Crystal record: LiBTiO4 (I-4)

LiBTiO4 was built from NaBTiO4 (I-4; itself a constructed crystal) by replacing Na by Li.

Method
We optimised the atoms and lattice with plane-wave r2SCAN in VASP, keeping the symmetry. We then ran the hybrid HSE06 (Quantum ESPRESSO) on the result.

Computing times, on virtual CPUs of a shared Intel Xeon server
Method | k-points | One run
r2SCAN (VASP) | 7×7×7 | not given
TASK (VASP) | 7×7×7 | not given
DD-r2SCANH (VASP) | 4×4×4 | not given
HSE06 (Quantum ESPRESSO) | 4×4×4 | 7.2 min on 16 CPUs
HSE06+BSE (VASP) | 7×7×7 | not given
One run is the wall time to compute the 7-atom cell from scratch, at fixed geometry with those k-points, plus any analysis of its bands, orbitals and charges, which differs between methods. One run of DD-r2SCANH (VASP) leaves out the run for its permittivity. The time of a method with +BSE in its name includes its semilocal bands and screening, but not the run whose gap it borrows.

For the thermal conductivity, force constants were fitted to randomly displaced supercells, with k-meshes of their own, for the phonons' Boltzmann equation with three-phonon, four-phonon and isotope scattering. The crystal is perfect, ordered and at its 0 K volume, and conduction and scattering by electrons are left out. With r2SCAN or PBEsol, half of about 90 measured crystals came within a fifth and nine in ten within a factor of 2, not counting the softest and most anharmonic, for which no value is given. Where no program gave Born charges under r2SCAN, PBEsol's were used, which in eleven tests changed a value by up to 4%. A learned potential lacks long-range dipole forces, and is typically 10 to 25% from DFT.

Structure
The crystal is tetragonal (I-4). Its primitive cell in POSCAR format:
LiBTiO4
1.0
-2.2914 2.2914 3.5828
2.2914 -2.2914 3.5828
2.2914 2.2914 -3.5828
B O Li Ti
1 4 1 1
Direct
0.25 0.75 0.5
0.1992 0.6641 0.1276
0.3359 0.4635 0.5352
0.5365 0.0716 0.8724
0.9284 0.8008 0.4648
0 0 0
0.5 0.5 0

Stability
At 0 K, PBEsol in the program VASP finds no imaginary vibration at the zone centre.

Properties
Method | Band gap (eV) | Formation energy (eV/atom) | Volume per atom (Å³) | Mean lattice thermal conductivity at 300 K (W/(m K))
r2SCAN | 4.30 | −2.849 | 10.75 | 6.55
HSE06 | 5.64 | n/a | n/a | n/a

In r2SCAN the gap is indirect; the valence edge is mainly O p; the conduction edge is mainly Ti d. The hybrid DD-r2SCANH in the program VASP disagrees on the band gap, giving 7.05 eV. Excitons were added by the Bethe-Salpeter equation (HSE06+BSE, in VASP), on PBEsol bands moved rigidly to the gap of HSE06. In tests, such excitons' binding energies lay up to 35% above those of published calculations. The ions are held still. In a polar crystal their screening weakens the real binding, at times severalfold if it is well under 1 eV. The equation's k-mesh and limited bands can put its refractive index 5% off, or 10% near the absorption edge. HSE06's gap is often 1 to 3 eV too narrow in a wide-gap crystal, and about 1 eV in a thin film, which puts the excitons too low by as much, and an index up to 15% too high. In HSE06+BSE, the lowest direct exciton's binding energy is 1.71 eV, the lowest bright exciton's energy is 4.41 eV and the mean refractive index at 589 nm is 1.94. The binding energy counts from the smallest direct gap, and that exciton is dark or weak.